Relaxed point defects in Ag2MgSiTe4 (I-42m)

Each is one defect in a periodic cell, named by the atoms that it adds and removes. Nearby atoms may have rearranged, and its site needn't be the most stable one. Unless it was free, the lattice is the bulk crystal's, which may come from another functional.

Sn in place of one Te atom (Ag32Mg16Si16SnTe63, charge +1, atomic moments summing to 0.6 μB), relaxed in r2SCAN+rVV10:
128
Lattice="12.5344 12.5344 0 -12.5344 12.5344 0 0 12.5344 12.5444" pbc="T T T"
Mg -0.022 6.281 0.032
Si 3.154 9.382 0.028
Mg -6.22 12.473 0.006
Mg 6.269 12.509 0.032
Si -3.132 15.662 0.026
Si 3.139 15.651 0.037
Mg 0.023 18.769 0.016
Si 3.121 21.97 0.041
Si -3.169 9.352 0.114
Mg 0.008 12.503 0.06
Si 9.456 15.642 0.051
Mg 6.276 18.779 0.108
Te 1.787 4.594 1.427
Te -7.913 14.266 1.408
Te 4.638 7.955 1.502
Te 7.996 10.828 1.506
Te -1.696 14.22 1.538
Te 4.596 14.22 1.535
Te -4.557 17.127 1.517
Te 1.71 17.097 1.544
Te -1.673 20.491 1.484
Te -1.72 7.892 1.607
Te -4.625 10.795 1.613
Te 1.719 10.807 1.553
Te 10.896 14.141 1.552
Te 8.05 17.085 1.58
Te 4.585 20.56 1.559
Te 1.626 23.384 1.569
Ag -9.866 13.069 2.91
Ag -12.019 15.246 2.954
Ag 3.159 6.296 3.113
Ag 6.271 9.434 3.15
Ag -6.261 15.672 3.111
Ag 6.274 15.701 3.144
Ag -3.109 18.826 3.144
Ag 3.16 18.832 3.127
Ag -0.008 9.392 3.157
Ag -3.151 12.544 3.155
Ag 3.137 12.551 3.159
Ag -0.008 15.677 3.163
Ag -0.071 21.904 3.207
Ag -3.151 25.04 3.188
Ag 9.565 18.615 3.36
Ag 6.037 22.125 3.352
Te 7.675 20.225 4.643
Te 11.43 17.014 4.685
Te -7.622 17.43 4.742
Te 4.474 23.96 4.717
Te 1.461 7.674 4.76
Te -1.447 11.091 4.764
Te 4.818 11.084 4.782
Te -4.86 13.988 4.773
Te 1.431 13.964 4.786
Te 7.689 13.96 4.776
Te 4.804 17.348 4.771
Te -1.457 17.353 4.784
Te 1.426 20.215 4.779
Te -4.782 20.283 4.774
Te -1.461 23.619 4.834
Sn 1.566 26.586 5.172
Mg -3.147 9.349 6.184
Si -12.453 18.697 6.244
Si 6.279 18.801 6.227
Mg -3.076 28.13 6.241
Si 0 12.513 6.287
Mg -3.122 15.643 6.292
Mg 3.14 15.635 6.294
Si -6.198 18.842 6.29
Si -0.009 18.781 6.301
Mg -9.387 21.912 6.285
Mg -3.11 21.91 6.342
Mg 3.079 21.959 6.258
Si -6.261 25.041 6.297
Si 6.186 25.122 6.257
Si -0.051 25.006 6.433
Mg -9.113 15.909 6.49
Te 7.79 17.384 7.691
Te 11.087 20.137 7.667
Te 4.873 20.301 7.71
Te 7.643 23.594 7.666
Te 1.427 11.046 7.784
Te -1.448 13.938 7.802
Te 4.855 13.964 7.8
Te -4.799 17.354 7.8
Te 1.46 17.357 7.791
Te -7.677 20.242 7.803
Te -1.443 20.195 7.843
Te -4.836 23.594 7.819
Te 1.384 23.523 7.91
Te -1.52 26.449 7.909
Te 4.863 26.504 7.925
Te 1.468 29.887 7.893
Ag 6.358 15.711 9.318
Ag 3.15 18.903 9.318
Ag 12.487 21.848 9.343
Ag 9.299 25.039 9.342
Ag 3.106 12.537 9.37
Ag -0.01 15.682 9.384
Ag 6.28 21.979 9.427
Ag 3.078 25.031 9.441
Ag -3.12 31.359 9.427
Ag -6.196 15.716 9.508
Ag -3.153 18.794 9.489
Ag -9.356 18.864 9.481
Ag -6.274 21.94 9.484
Ag -3.215 25.008 9.533
Ag -0.033 28.168 9.456
Ag -0.076 21.869 9.562
Te 4.607 17.142 10.907
Te 10.81 23.343 10.946
Te 1.689 14.228 11.009
Te 7.952 20.491 11.019
Te -1.669 17.084 11.073
Te -4.603 20.468 11.113
Te 1.719 20.457 11.08
Te -7.997 23.4 11.055
Te 4.572 23.371 11.058
Te 1.685 26.747 11.08
Te 7.998 26.724 11.089
Te -4.611 26.788 11.07
Te -1.701 29.643 11.058
Te 4.588 29.654 11.1
Te 1.67 33.058 11.073
Te -1.738 23.341 11.151
Si 3.197 15.698 12.423
Si 9.413 21.926 12.518
Mg 12.523 25.012 12.478
Mg -6.257 31.302 12.508
